Relaxed structures from a DFT study of these cases:
- the reaction O-H* + MoO2Cl2 → O-MoO2Cl* + HCl at a full inhibitor layer of acetylacetone (enol) (bound by Hacac + OH* → C5H7O2* + H2O; 3.3 per nm²), less one molecule per cell, on amorphous HfO2 with 6.7 OH per nm²
- MoO2Cl2 adsorbed on a full inhibitor layer of acetylacetone (enol) (bound by Hacac + OH* → C5H7O2* + H2O; 3.3 per nm²), less one molecule per cell, on amorphous HfO2 with 6.7 OH per nm²
- the reaction MoO2Cl2 → MoO2Cl* + Cl* at a full inhibitor layer of acetylacetone (enol) (bound by Hacac + OH* → C5H7O2* + H2O; 3.3 per nm²), less one molecule per cell, on amorphous HfO2 with 6.7 OH per nm²
- the reaction MoO2Cl2 → MoO2Cl* + Cl* at a full inhibitor layer of acetylacetone (enol) (bound by Hacac + OH* → C5H7O2* + H2O; 3.3 per nm²) on amorphous HfO2 with 6.7 OH per nm²
- MoO2Cl2 adsorbed on a full inhibitor layer of acetylacetone (enol) (bound by Hacac + OH* → C5H7O2* + H2O; 3.3 per nm²) on amorphous HfO2 with 6.7 OH per nm²
- the reaction O-H* + MoO2Cl2 → O-MoO2Cl* + HCl at a full inhibitor layer of acetylacetone (enol) (bound by Hacac + OH* → C5H7O2* + H2O; 3.3 per nm²) on amorphous HfO2 with 6.7 OH per nm²

They can include metastable forms and reference structures, such as a clean host or a free molecule. Learned potentials proposed many of the starting structures, and made any amorphous part.

A slab (C20Cl2H38Hf28MoO69), relaxed in r2SCAN+rVV10 with the first 49 atoms held:
158
Lattice="11.0452 0 0 -0.3012 10.8186 0 0 0 32.5" pbc="T T F"
H 3.936 6.808 6
O 4.147 7.473 6.655
H 0.503 1.544 7.021
H 2.618 3.776 7.005
O 1.034 0.885 7.479
O 1.971 3.436 7.627
H 6.892 8.544 7.691
O 1.544 9.102 7.869
O 9.528 8.735 8.066
Hf 3.057 7.979 8.209
H 4.377 10.627 8.22
O 2.018 6.307 8.3
O 4.565 9.685 8.312
O 6.901 8.257 8.61
Hf -0.088 9.996 8.559
O 10.165 4.413 8.75
Hf 2.333 1.742 8.914
O 4.261 1.958 8.916
Hf 1.026 4.792 8.981
H 6.879 6.044 8.958
O 9.872 0.572 9.287
O 6.962 5.309 9.578
O 7.571 2.533 9.751
Hf 8.725 8.243 9.782
O 1.72 0.124 9.932
Hf 5.617 9.168 10.042
O 1.548 3.061 10.13
Hf 8.717 4.309 10.109
O 3.958 7.954 10.117
Hf 5.618 2.347 10.356
O 9.403 6.454 10.389
O 10.53 9.066 10.431
O 5.564 0.263 10.567
Hf 8.797 1.012 10.78
O 7.66 9.826 10.836
O 0.983 5.385 10.872
O 5.046 4.194 10.951
O 6.887 7.56 10.973
O 9.74 2.813 11.216
Hf 6.206 5.764 11.69
O 1.466 8.172 11.661
Hf 0.733 10.249 11.7
Hf -0.152 6.857 11.828
Hf 0.517 3.438 11.92
O 7.726 4.499 11.956
O 4.279 2.079 12.061
O 6.846 1.814 12.203
Hf 3.387 7.977 12.179
O 5.192 9.052 12.168
O 9.991 0.183 12.235
O 1.017 1.497 12.359
O 4.183 6.152 12.37
O 10.278 5.047 12.572
O 2.797 10.191 12.605
Hf 5.178 0.313 12.69
Hf 4.039 3.957 12.792
O 9.398 8.117 12.777
Hf 7.346 8.693 12.789
O 2.045 4.131 13.148
O 6.78 6.866 13.497
Hf 7.41 3.175 13.605
O 5.78 4.327 13.61
O 6.667 10.449 13.593
O 0.44 9.908 13.707
O 0.406 6.861 13.891
Hf 10.732 1.07 13.968
O -0.07 3.152 14.153
O 8.818 1.752 14.304
O 3.006 8.119 14.276
Hf 10.248 5.131 14.547
O 4.38 0.213 14.64
O 3.784 2.814 14.576
O 8.287 4.752 14.713
Hf 10.113 8.596 14.698
Hf 2.224 10.123 14.702
O 7.935 8.695 14.881
Hf 1.862 3.337 15.033
O 1.501 1.24 15.074
O 6.507 1.863 15.156
H 4.969 6.651 15.23
Hf 7.902 0.185 15.295
O 3.225 5.31 15.298
O 9.616 10.5 15.321
Hf 7.503 6.639 15.438
Hf 1.844 6.855 15.374
O 9.565 6.811 15.57
O 0.774 4.98 15.821
O 0.951 8.657 15.842
Hf 4.714 1.762 15.972
O 5.461 6.486 16.052
O 6.067 10.304 16.614
H 6.371 3.981 16.74
O 3.137 0.193 16.844
O 5.435 3.696 16.777
O 2.962 3.152 16.903
Hf 4.063 5.143 17.08
O 7.546 5.167 17.074
H 0.462 0.486 17.289
O 2.736 6.839 17.299
O 8.556 0.851 17.358
O 7.887 7.782 17.357
H 0.71 9.693 17.593
H 4.017 9.279 17.677
H 2.562 2.97 17.762
H 5.23 8.026 17.81
C 6.014 9.953 17.847
C 2.468 0.362 17.933
C 0.766 10.71 17.985
O 5.088 1.546 18.137
H 8.725 3.018 18.081
C 8.246 5.066 18.129
H 2.496 7.38 18.056
C 8.731 7.439 18.236
C 4.932 9.003 18.196
H 9.559 9.401 18.296
C 8.256 0.459 18.526
C 8.968 6.127 18.652
C 8.266 3.729 18.772
O 5.271 5.922 18.759
C 6.899 10.409 18.814
H 7.241 3.377 18.925
O 2.974 4.586 18.936
C 9.514 8.517 18.925
H 0.358 10.781 18.989
C 3.017 0.965 19.071
C 4.33 1.463 19.138
H 10.524 8.163 19.134
H 9.932 1.543 19.332
H 4.765 8.935 19.27
H 9.648 5.955 19.477
C 9.105 0.93 19.682
H 8.809 3.737 19.715
O 1.956 8.323 19.736
H 6.752 10.092 19.84
H 9.038 8.782 19.873
H 2.397 1.018 19.955
C 5.119 6.13 19.996
H 6.587 7.663 20.127
H 9.504 0.075 20.229
C 2.999 4.913 20.161
H 5.162 2.993 20.348
H 8.501 1.506 20.386
C 4.894 1.938 20.444
H 5.816 1.386 20.643
H 0.943 4.741 20.667
C 3.988 5.721 20.729
H 7.101 6.112 20.74
C 6.254 6.802 20.709
H 1.86 3.256 20.834
C 1.9 4.334 21.004
H 4.203 1.811 21.277
Mo 1.953 8.862 21.327
O 0.92 10.184 21.412
H 5.992 7.101 21.722
H 3.962 5.909 21.794
Cl 4.012 9.473 22.014
H 2.026 4.539 22.065
Cl 1.082 7.298 22.693

A slab (C20Cl2H38Hf28MoO69), relaxed in r2SCAN+rVV10 with the first 49 atoms held:
158
Lattice="11.0452 0 0 -0.3012 10.8186 0 0 0 32.5" pbc="T T F"
H 3.936 6.808 6
O 4.147 7.473 6.655
H 0.503 1.544 7.021
H 2.618 3.776 7.005
O 1.034 0.885 7.479
O 1.971 3.436 7.627
H 6.892 8.544 7.691
O 1.544 9.102 7.869
O 9.528 8.735 8.066
Hf 3.057 7.979 8.209
H 4.377 10.627 8.22
O 2.018 6.307 8.3
O 4.565 9.685 8.312
O 6.901 8.257 8.61
Hf -0.088 9.996 8.559
O 10.165 4.413 8.75
Hf 2.333 1.742 8.914
O 4.261 1.958 8.916
Hf 1.026 4.792 8.981
H 6.879 6.044 8.958
O 9.872 0.572 9.287
O 6.962 5.309 9.578
O 7.571 2.533 9.751
Hf 8.725 8.243 9.782
O 1.72 0.124 9.932
Hf 5.617 9.168 10.042
O 1.548 3.061 10.13
Hf 8.717 4.309 10.109
O 3.958 7.954 10.117
Hf 5.618 2.347 10.356
O 9.403 6.454 10.389
O 10.53 9.066 10.431
O 5.564 0.263 10.567
Hf 8.797 1.012 10.78
O 7.66 9.826 10.836
O 0.983 5.385 10.872
O 5.046 4.194 10.951
O 6.887 7.56 10.973
O 9.74 2.813 11.216
Hf 6.206 5.764 11.69
O 1.466 8.172 11.661
Hf 0.733 10.249 11.7
Hf -0.152 6.857 11.828
Hf 0.517 3.438 11.92
O 7.726 4.499 11.956
O 4.279 2.079 12.061
O 6.846 1.814 12.203
Hf 3.387 7.977 12.179
O 5.192 9.052 12.168
O 9.986 0.182 12.238
O 1.017 1.498 12.359
O 4.184 6.152 12.371
O 10.278 5.048 12.571
O 2.796 10.191 12.604
Hf 5.177 0.313 12.69
Hf 4.039 3.957 12.793
O 9.399 8.117 12.777
Hf 7.347 8.694 12.788
O 2.045 4.131 13.15
O 6.781 6.867 13.495
Hf 7.41 3.175 13.604
O 5.78 4.327 13.611
O 6.666 10.449 13.592
O 0.439 9.909 13.706
O 0.409 6.861 13.891
Hf 10.73 1.07 13.965
O -0.071 3.152 14.152
O 8.817 1.752 14.307
O 3.006 8.12 14.276
Hf 10.25 5.132 14.546
O 4.376 0.215 14.638
O 3.783 2.815 14.579
O 8.288 4.752 14.709
Hf 10.113 8.597 14.698
Hf 2.222 10.122 14.702
O 7.936 8.696 14.88
Hf 1.861 3.336 15.034
O 1.499 1.24 15.077
O 6.506 1.863 15.154
H 4.974 6.627 15.219
Hf 7.901 0.184 15.294
O 3.227 5.312 15.298
O 9.617 10.501 15.324
Hf 7.505 6.638 15.435
Hf 1.845 6.855 15.376
O 9.565 6.812 15.567
O 0.774 4.979 15.821
O 0.951 8.659 15.842
Hf 4.715 1.76 15.972
O 5.464 6.476 16.046
O 6.049 10.298 16.594
H 6.374 3.974 16.746
O 3.136 0.192 16.847
O 5.437 3.693 16.779
O 2.961 3.157 16.909
Hf 4.064 5.139 17.081
O 7.563 5.162 17.072
H 0.467 0.432 17.265
O 2.734 6.837 17.303
O 8.531 0.837 17.366
O 7.88 7.78 17.356
H 3.996 9.238 17.628
H 0.727 9.66 17.641
H 2.557 2.973 17.766
H 5.226 8.004 17.765
C 5.983 9.938 17.823
C 2.469 0.356 17.937
H 8.822 3.023 18.034
C 0.77 10.694 17.991
O 5.084 1.546 18.138
C 8.3 5.064 18.101
H 2.473 7.352 18.072
C 8.74 7.446 18.224
C 4.91 8.973 18.154
H 9.552 9.414 18.299
C 8.211 0.446 18.529
C 9.017 6.134 18.615
C 8.364 3.725 18.735
O 5.298 5.907 18.742
C 6.853 10.395 18.803
H 7.349 3.352 18.909
O 2.976 4.61 18.943
C 9.49 8.534 18.932
H 0.348 10.796 18.987
C 3.016 0.964 19.075
C 4.325 1.471 19.138
H 10.493 8.191 19.189
H 4.735 8.895 19.225
H 9.915 1.466 19.363
H 9.718 5.966 19.422
C 9.039 0.919 19.701
H 8.928 3.741 19.665
O 1.978 8.294 19.786
H 6.694 10.078 19.827
H 8.97 8.803 19.855
H 2.393 1.03 19.957
C 5.154 6.128 19.978
H 6.597 7.682 20.124
C 2.993 4.983 20.156
H 9.354 0.065 20.302
H 8.441 1.563 20.349
H 5.164 3.021 20.316
C 4.884 1.97 20.437
H 0.923 4.942 20.602
H 5.8 1.414 20.656
C 4.012 5.761 20.713
H 7.164 6.119 20.652
C 6.302 6.79 20.681
H 1.755 3.425 20.894
C 1.845 4.509 20.997
H 4.188 1.872 21.269
Mo 2.105 8.765 21.395
H 6.068 7.044 21.713
H 3.981 5.978 21.773
Cl 4.171 9.48 21.944
Cl 0.585 10.366 21.858
H 1.947 4.781 22.045
O 1.692 7.445 22.343

A slab (C20Cl2H38Hf28MoO69), relaxed in r2SCAN+rVV10 with the first 49 atoms held:
158
Lattice="11.0452 0 0 -0.3012 10.8186 0 0 0 32.5" pbc="T T F"
H 3.936 6.808 6
O 4.147 7.473 6.655
H 0.503 1.544 7.021
H 2.618 3.776 7.005
O 1.034 0.885 7.479
O 1.971 3.436 7.627
H 6.892 8.544 7.691
O 1.544 9.102 7.869
O 9.528 8.735 8.066
Hf 3.057 7.979 8.209
H 4.377 10.627 8.22
O 2.018 6.307 8.3
O 4.565 9.685 8.312
O 6.901 8.257 8.61
Hf -0.088 9.996 8.559
O 10.165 4.413 8.75
Hf 2.333 1.742 8.914
O 4.261 1.958 8.916
Hf 1.026 4.792 8.981
H 6.879 6.044 8.958
O 9.872 0.572 9.287
O 6.962 5.309 9.578
O 7.571 2.533 9.751
Hf 8.725 8.243 9.782
O 1.72 0.124 9.932
Hf 5.617 9.168 10.042
O 1.548 3.061 10.13
Hf 8.717 4.309 10.109
O 3.958 7.954 10.117
Hf 5.618 2.347 10.356
O 9.403 6.454 10.389
O 10.53 9.066 10.431
O 5.564 0.263 10.567
Hf 8.797 1.012 10.78
O 7.66 9.826 10.836
O 0.983 5.385 10.872
O 5.046 4.194 10.951
O 6.887 7.56 10.973
O 9.74 2.813 11.216
Hf 6.206 5.764 11.69
O 1.466 8.172 11.661
Hf 0.733 10.249 11.7
Hf -0.152 6.857 11.828
Hf 0.517 3.438 11.92
O 7.726 4.499 11.956
O 4.279 2.079 12.061
O 6.846 1.814 12.203
Hf 3.387 7.977 12.179
O 5.192 9.052 12.168
O 9.988 0.181 12.237
O 1.018 1.499 12.359
O 4.184 6.153 12.371
O 10.278 5.048 12.572
O 2.797 10.192 12.604
Hf 5.176 0.312 12.69
Hf 4.039 3.957 12.793
O 9.399 8.116 12.777
Hf 7.347 8.694 12.788
O 2.045 4.132 13.15
O 6.782 6.866 13.496
Hf 7.41 3.174 13.604
O 5.779 4.327 13.611
O 6.665 10.448 13.593
O 0.44 9.908 13.706
O 0.409 6.861 13.891
Hf 10.731 1.07 13.965
O -0.07 3.152 14.154
O 8.817 1.752 14.305
O 3.006 8.12 14.275
Hf 10.25 5.132 14.547
O 4.377 0.214 14.641
O 3.784 2.814 14.577
O 8.289 4.752 14.711
Hf 10.113 8.597 14.697
Hf 2.222 10.123 14.703
O 7.936 8.696 14.879
Hf 1.862 3.338 15.033
O 1.5 1.239 15.077
O 6.506 1.864 15.152
H 4.975 6.633 15.219
Hf 7.901 0.186 15.293
O 3.226 5.31 15.298
O 9.616 10.502 15.324
Hf 7.507 6.639 15.436
Hf 1.845 6.856 15.376
O 9.566 6.812 15.568
O 0.775 4.979 15.822
O 0.952 8.659 15.843
Hf 4.714 1.761 15.971
O 5.465 6.479 16.046
O 6.053 10.303 16.6
H 6.376 3.974 16.742
O 3.135 0.19 16.85
O 5.438 3.694 16.776
O 2.964 3.152 16.906
Hf 4.066 5.14 17.079
O 7.56 5.166 17.074
H 0.467 0.441 17.257
O 2.739 6.843 17.299
O 8.535 0.849 17.363
O 7.886 7.785 17.354
H 0.724 9.668 17.637
H 5.215 8.016 17.741
H 3.997 9.269 17.669
H 2.56 2.969 17.763
C 5.994 9.942 17.83
C 2.465 0.361 17.937
C 0.766 10.701 17.986
O 5.082 1.548 18.14
H 8.737 3.016 18.068
C 8.276 5.071 18.118
H 2.489 7.367 18.065
C 8.738 7.448 18.229
C 4.921 8.978 18.164
H 9.556 9.414 18.296
C 8.222 0.456 18.527
C 8.998 6.137 18.633
O 5.298 5.906 18.745
C 8.307 3.737 18.767
C 6.868 10.402 18.807
O 2.971 4.612 18.933
C 9.499 8.533 18.93
H 7.284 3.398 18.956
H 0.34 10.807 18.981
C 3.011 0.971 19.075
C 4.321 1.475 19.139
H 10.505 8.187 19.174
H 4.771 8.875 19.238
H 9.915 1.502 19.352
H 9.685 5.969 19.452
C 9.057 0.928 19.694
H 8.881 3.748 19.693
O 1.985 8.354 19.775
H 6.715 10.083 19.83
H 8.992 8.804 19.86
H 2.385 1.046 19.954
C 5.145 6.128 19.98
C 2.976 4.993 20.144
H 6.621 7.651 20.128
H 9.403 0.07 20.271
H 5.106 3.043 20.33
H 8.456 1.544 20.365
C 4.877 1.979 20.438
H 0.895 4.878 20.517
H 5.819 1.462 20.635
C 3.994 5.77 20.706
H 7.138 6.084 20.699
C 6.292 6.777 20.695
H 1.789 3.431 20.947
C 1.821 4.523 20.976
H 4.196 1.837 21.277
Mo 2.098 8.82 21.386
H 6.043 7.055 21.718
H 3.952 5.994 21.764
Cl 4.169 9.516 21.945
Cl 0.579 10.417 21.859
H 1.872 4.868 22.006
O 1.682 7.494 22.325

A slab (C20Cl2H38Hf28MoO69), relaxed in r2SCAN+rVV10 with the first 49 atoms held:
158
Lattice="11.0452 0 0 -0.3012 10.8186 0 0 0 32.5" pbc="T T F"
H 3.936 6.808 6
O 4.147 7.473 6.655
H 0.503 1.544 7.021
H 2.618 3.776 7.005
O 1.034 0.885 7.479
O 1.971 3.436 7.627
H 6.892 8.544 7.691
O 1.544 9.102 7.869
O 9.528 8.735 8.066
Hf 3.057 7.979 8.209
H 4.377 10.627 8.22
O 2.018 6.307 8.3
O 4.565 9.685 8.312
O 6.901 8.257 8.61
Hf -0.088 9.996 8.559
O 10.165 4.413 8.75
Hf 2.333 1.742 8.914
O 4.261 1.958 8.916
Hf 1.026 4.792 8.981
H 6.879 6.044 8.958
O 9.872 0.572 9.287
O 6.962 5.309 9.578
O 7.571 2.533 9.751
Hf 8.725 8.243 9.782
O 1.72 0.124 9.932
Hf 5.617 9.168 10.042
O 1.548 3.061 10.13
Hf 8.717 4.309 10.109
O 3.958 7.954 10.117
Hf 5.618 2.347 10.356
O 9.403 6.454 10.389
O 10.53 9.066 10.431
O 5.564 0.263 10.567
Hf 8.797 1.012 10.78
O 7.66 9.826 10.836
O 0.983 5.385 10.872
O 5.046 4.194 10.951
O 6.887 7.56 10.973
O 9.74 2.813 11.216
Hf 6.206 5.764 11.69
O 1.466 8.172 11.661
Hf 0.733 10.249 11.7
Hf -0.152 6.857 11.828
Hf 0.517 3.438 11.92
O 7.726 4.499 11.956
O 4.279 2.079 12.061
O 6.846 1.814 12.203
Hf 3.387 7.977 12.179
O 5.192 9.052 12.168
O 9.994 0.176 12.23
O 1.019 1.506 12.358
O 4.174 6.154 12.365
O 10.254 5.045 12.581
O 2.79 10.187 12.601
Hf 5.178 0.315 12.69
Hf 4.033 3.959 12.792
O 9.425 8.115 12.79
Hf 7.346 8.689 12.798
O 2.037 4.128 13.162
O 6.788 6.867 13.519
Hf 7.387 3.174 13.603
O 5.77 4.351 13.598
O 6.668 10.452 13.571
O 0.44 9.906 13.706
O 0.479 6.775 13.893
Hf 10.724 1.068 13.952
O -0.061 3.152 14.171
O 8.821 1.764 14.256
O 3.061 8.135 14.292
Hf 10.206 5.088 14.546
O 4.378 0.211 14.626
O 3.787 2.787 14.554
Hf 10.115 8.62 14.706
Hf 2.227 10.136 14.711
O 8.267 4.735 14.765
O 7.933 8.719 14.881
Hf 1.892 3.261 15.025
O 1.505 1.223 15.053
O 6.492 1.885 15.096
H 4.954 6.619 15.205
Hf 7.902 0.217 15.267
O 3.241 5.319 15.287
Hf 1.89 6.875 15.322
O 9.62 10.516 15.318
Hf 7.5 6.66 15.49
O 9.552 6.813 15.464
O 0.985 8.644 15.819
O 0.741 4.914 15.932
Hf 4.726 1.738 15.986
O 5.405 6.54 16.063
O 6.03 10.439 16.563
O 5.422 3.695 16.72
H 6.358 3.983 16.68
O 3.121 0.189 16.812
O 2.96 3.141 16.873
Hf 4.088 5.154 17.107
O 8.512 1.031 17.234
O 7.458 5.242 17.166
H 0.47 0.092 17.278
O 7.925 7.842 17.331
O 2.262 6.338 17.43
H 4.099 9.261 17.506
H 2.556 2.911 17.724
O 10.286 6.054 17.749
C 6.024 10.083 17.806
C 2.484 0.283 17.941
H 0.877 9.435 17.886
Mo 0.722 5.311 18.002
O 5.06 1.572 18.126
H 5.313 8.145 18.095
C 0.826 10.513 18.058
C 4.933 9.163 18.195
O 0.483 3.648 18.347
C 8.28 0.619 18.41
C 7.651 5.237 18.436
H 7.933 3.155 18.548
C 8.358 7.548 18.485
H 9.463 9.367 18.521
C 6.965 10.521 18.723
O 5.001 6.222 18.768
O 3.227 4.295 19.001
H 0.411 10.717 19.041
C 3.043 0.856 19.078
C 4.36 1.327 19.149
H 9.847 1.891 19.14
H 6.361 3.684 19.087
C 7.425 3.932 19.116
C 8.1 6.335 19.136
C 9.25 8.531 19.178
H 4.599 9.304 19.222
H 10.178 8.026 19.45
C 9.147 1.148 19.52
H 6.868 10.19 19.748
H 9.705 0.325 19.972
H 2.479 0.773 19.993
C 4.958 6.253 20.045
H 7.771 3.943 20.149
H 6.34 7.903 20.13
H 8.8 8.891 20.106
Cl 0.836 6.184 20.242
H 8.429 6.211 20.159
H 8.537 1.584 20.313
C 3.336 4.451 20.265
H 6.029 1.114 20.42
C 5.023 1.528 20.478
H 1.566 3.307 20.592
H 5.134 2.596 20.685
C 4.229 5.354 20.826
C 5.679 7.347 20.782
H 1.834 7.93 20.85
C 2.45 3.621 21.145
H 4.932 8.018 21.217
H 4.472 1.057 21.291
H 2.987 2.729 21.47
Cl 2.32 8.985 21.459
H 6.252 6.922 21.607
H 4.253 5.469 21.901
H 2.16 4.178 22.033

A slab (C20ClH37Hf28MoO69), relaxed in r2SCAN+rVV10 with the first 49 atoms held:
156
Lattice="11.0452 0 0 -0.3012 10.8186 0 0 0 32.5" pbc="T T F"
H 3.936 6.808 6
O 4.147 7.473 6.655
H 0.503 1.544 7.021
H 2.618 3.776 7.005
O 1.034 0.885 7.479
O 1.971 3.436 7.627
H 6.892 8.544 7.691
O 1.544 9.102 7.869
O 9.528 8.735 8.066
Hf 3.057 7.979 8.209
H 4.377 10.627 8.22
O 2.018 6.307 8.3
O 4.565 9.685 8.312
O 6.901 8.257 8.61
Hf -0.088 9.996 8.559
O 10.165 4.413 8.75
Hf 2.333 1.742 8.914
O 4.261 1.958 8.916
Hf 1.026 4.792 8.981
H 6.879 6.044 8.958
O 9.872 0.572 9.287
O 6.962 5.309 9.578
O 7.571 2.533 9.751
Hf 8.725 8.243 9.782
O 1.72 0.124 9.932
Hf 5.617 9.168 10.042
O 1.548 3.061 10.13
Hf 8.717 4.309 10.109
O 3.958 7.954 10.117
Hf 5.618 2.347 10.356
O 9.403 6.454 10.389
O 10.53 9.066 10.431
O 5.564 0.263 10.567
Hf 8.797 1.012 10.78
O 7.66 9.826 10.836
O 0.983 5.385 10.872
O 5.046 4.194 10.951
O 6.887 7.56 10.973
O 9.74 2.813 11.216
Hf 6.206 5.764 11.69
O 1.466 8.172 11.661
Hf 0.733 10.249 11.7
Hf -0.152 6.857 11.828
Hf 0.517 3.438 11.92
O 7.726 4.499 11.956
O 4.279 2.079 12.061
O 6.846 1.814 12.203
Hf 3.387 7.977 12.179
O 5.192 9.052 12.168
O 9.987 0.183 12.235
O 1.011 1.51 12.364
O 4.176 6.15 12.37
O 10.275 5.046 12.597
O 2.786 10.193 12.594
Hf 5.177 0.313 12.689
Hf 4.034 3.955 12.803
O 9.42 8.115 12.794
Hf 7.347 8.69 12.797
O 2.033 4.119 13.161
O 6.784 6.866 13.512
Hf 7.399 3.17 13.605
O 5.775 4.334 13.613
O 6.669 10.448 13.578
O 0.431 9.914 13.699
O 0.464 6.801 13.898
Hf 10.725 1.071 13.962
O -0.057 3.162 14.216
O 8.82 1.757 14.282
O 3.1 8.138 14.273
O 4.383 0.199 14.629
O 3.778 2.77 14.564
Hf 10.236 5.104 14.571
O 8.291 4.74 14.723
Hf 10.12 8.611 14.707
Hf 2.215 10.151 14.703
O 7.933 8.71 14.892
Hf 1.886 3.299 15.044
O 1.509 1.23 15.059
O 6.498 1.864 15.12
O 3.23 5.264 15.231
H 4.968 6.623 15.158
Hf 7.899 0.195 15.282
Hf 1.924 6.892 15.291
O 9.622 10.505 15.318
Hf 7.5 6.644 15.472
O 9.543 6.81 15.495
O 1.018 8.668 15.781
Hf 4.719 1.721 15.983
O 0.751 4.989 15.999
O 5.403 6.512 16.022
O 6.014 10.37 16.565
O 5.425 3.66 16.734
H 6.36 3.955 16.669
O 3.098 0.159 16.82
O 2.957 3.124 16.888
Hf 4.088 5.133 17.043
O 7.479 5.161 17.078
H 0.443 0.046 17.254
O 8.518 0.902 17.291
O 2.438 6.493 17.336
O 7.859 7.773 17.377
H 4.042 9.175 17.49
H 2.562 2.919 17.747
O 10.671 6.804 17.723
C 5.969 10.012 17.804
C 2.45 0.237 17.938
H 0.835 9.388 17.874
H 5.281 8.06 18.028
C 0.789 10.467 18.042
O 5.02 1.542 18.141
Mo 0.831 5.706 18.109
C 4.885 9.068 18.166
H 8.26 3.033 18.3
C 7.816 5.077 18.315
C 8.231 0.512 18.463
O 0.145 4.194 18.53
C 8.374 7.429 18.485
H 9.425 9.269 18.629
O 5.115 6.074 18.728
C 6.873 10.461 18.754
H 6.66 3.394 18.906
C 7.701 3.729 18.924
O 3.016 4.465 18.924
C 8.297 6.145 19.034
H 0.361 10.676 19.019
C 3.002 0.81 19.085
C 4.311 1.305 19.158
H 9.821 1.73 19.243
H 4.561 9.169 19.202
C 9.12 8.457 19.282
C 9.095 1.001 19.597
H 9.998 8.002 19.741
H 6.731 10.144 19.778
H 8.085 3.714 19.942
H 9.619 0.156 20.047
H 2.431 0.73 19.999
H 8.719 5.974 20.015
C 5.071 6.064 19.996
H 6.406 7.742 20.087
H 8.494 8.855 20.082
C 3.239 4.473 20.188
Cl 1.2 6.689 20.227
H 8.482 1.446 20.383
H 5.943 1.112 20.481
C 4.949 1.56 20.491
H 1.392 3.451 20.495
H 5.09 2.636 20.632
C 4.294 5.174 20.75
C 5.837 7.11 20.757
C 2.281 3.721 21.062
H 4.367 1.158 21.318
H 5.127 7.715 21.329
H 2.761 2.812 21.43
H 6.514 6.638 21.472
H 4.372 5.209 21.829
H 2.001 4.324 21.924

A slab (C20H38Hf28O67), relaxed in r2SCAN+rVV10 with the first 49 atoms held:
153
Lattice="11.0452 0 0 -0.3012 10.8186 0 0 0 30" pbc="T T F"
H 3.936 6.808 6
O 4.147 7.473 6.655
H 0.503 1.544 7.021
H 2.618 3.776 7.005
O 1.034 0.885 7.479
O 1.971 3.436 7.627
H 6.892 8.544 7.691
O 1.544 9.102 7.87
O 9.528 8.735 8.066
Hf 3.057 7.979 8.209
H 4.377 10.627 8.22
O 2.018 6.307 8.3
O 4.565 9.685 8.312
O 6.901 8.257 8.61
Hf -0.088 9.996 8.559
O 10.165 4.413 8.75
Hf 2.333 1.742 8.914
O 4.261 1.958 8.916
Hf 1.026 4.792 8.981
H 6.879 6.044 8.958
O 9.872 0.572 9.287
O 6.962 5.309 9.578
O 7.571 2.533 9.751
Hf 8.725 8.243 9.782
O 1.72 0.124 9.932
Hf 5.617 9.168 10.042
O 1.548 3.061 10.13
Hf 8.717 4.309 10.109
O 3.958 7.954 10.117
Hf 5.618 2.347 10.356
O 9.403 6.454 10.389
O 10.53 9.066 10.431
O 5.564 0.263 10.567
Hf 8.797 1.012 10.78
O 7.66 9.826 10.836
O 0.983 5.385 10.872
O 5.046 4.194 10.951
O 6.887 7.56 10.973
O 9.74 2.813 11.216
Hf 6.206 5.764 11.69
O 1.466 8.172 11.661
Hf 0.733 10.249 11.7
Hf -0.152 6.857 11.828
Hf 0.517 3.438 11.92
O 7.726 4.499 11.956
O 4.279 2.079 12.061
O 6.846 1.814 12.203
Hf 3.387 7.977 12.179
O 5.192 9.052 12.168
O 9.99 0.18 12.235
O 1.02 1.501 12.36
O 4.182 6.152 12.367
O 10.279 5.048 12.576
O 2.798 10.193 12.605
Hf 5.176 0.313 12.69
Hf 4.037 3.959 12.791
O 9.398 8.115 12.776
Hf 7.346 8.694 12.787
O 2.043 4.134 13.15
O 6.781 6.866 13.496
Hf 7.409 3.177 13.602
O 5.779 4.329 13.606
O 6.666 10.448 13.592
O 0.441 9.907 13.706
O 0.407 6.863 13.89
Hf 10.732 1.069 13.963
O -0.07 3.151 14.159
O 8.818 1.753 14.294
O 3.01 8.118 14.274
O 4.381 0.21 14.644
O 3.782 2.813 14.568
Hf 10.248 5.131 14.552
O 8.285 4.754 14.716
Hf 10.11 8.597 14.697
Hf 2.221 10.127 14.705
O 7.936 8.695 14.877
Hf 1.862 3.334 15.033
O 1.502 1.235 15.08
O 6.507 1.863 15.151
Hf 7.904 0.191 15.289
O 3.22 5.312 15.3
H 4.961 6.716 15.259
O 9.617 10.5 15.319
Hf 7.505 6.642 15.438
Hf 1.843 6.862 15.369
O 9.568 6.813 15.574
O 0.777 4.983 15.824
O 0.956 8.662 15.841
Hf 4.711 1.764 15.969
O 5.465 6.507 16.063
O 6.088 10.313 16.63
O 5.438 3.707 16.747
H 6.375 3.991 16.708
O 3.152 0.194 16.854
O 2.976 3.137 16.894
Hf 4.066 5.141 17.07
O 7.533 5.175 17.078
H 0.477 0.312 17.345
O 8.576 0.889 17.339
O 2.772 6.885 17.281
O 7.899 7.799 17.353
H 4.075 9.262 17.654
H 0.825 9.572 17.699
H 2.573 2.951 17.751
C 6.043 9.987 17.87
C 2.502 0.341 17.96
H 2.631 7.493 18.007
H 5.295 8.045 17.962
O 5.098 1.579 18.135
C 0.831 10.605 18.051
H 8.609 3.046 18.221
C 8.127 5.086 18.196
C 4.96 9.045 18.247
C 8.687 7.446 18.279
H 9.576 9.382 18.306
C 8.296 0.498 18.511
O 5.251 5.886 18.786
C 8.826 6.142 18.759
C 6.94 10.454 18.822
H 7.039 3.401 18.89
C 8.073 3.756 18.853
O 2.898 4.629 18.873
C 9.518 8.505 18.942
C 3.035 0.985 19.08
C 4.337 1.506 19.137
H 10.521 8.119 19.133
H 0.434 10.688 19.06
H 9.968 1.613 19.284
H 4.733 9.069 19.313
C 9.171 0.969 19.649
H 9.427 5.972 19.643
H 8.509 3.771 19.851
H 9.081 8.788 19.903
H 6.804 10.151 19.853
H 2.433 1.002 19.978
C 2.776 5.16 20.022
C 4.977 6.231 19.973
H 6.589 7.617 20.123
H 9.61 0.109 20.157
H 0.665 5.105 20.154
H 5.016 3.11 20.345
H 8.578 1.508 20.389
C 4.885 2.026 20.434
H 5.875 1.594 20.595
C 3.741 5.988 20.596
C 1.521 4.808 20.764
C 6.076 6.891 20.754
H 1.465 3.721 20.874
H 6.818 6.133 21.02
H 4.239 1.813 21.283
H 3.582 6.355 21.6
H 1.462 5.278 21.743
H 5.708 7.362 21.665
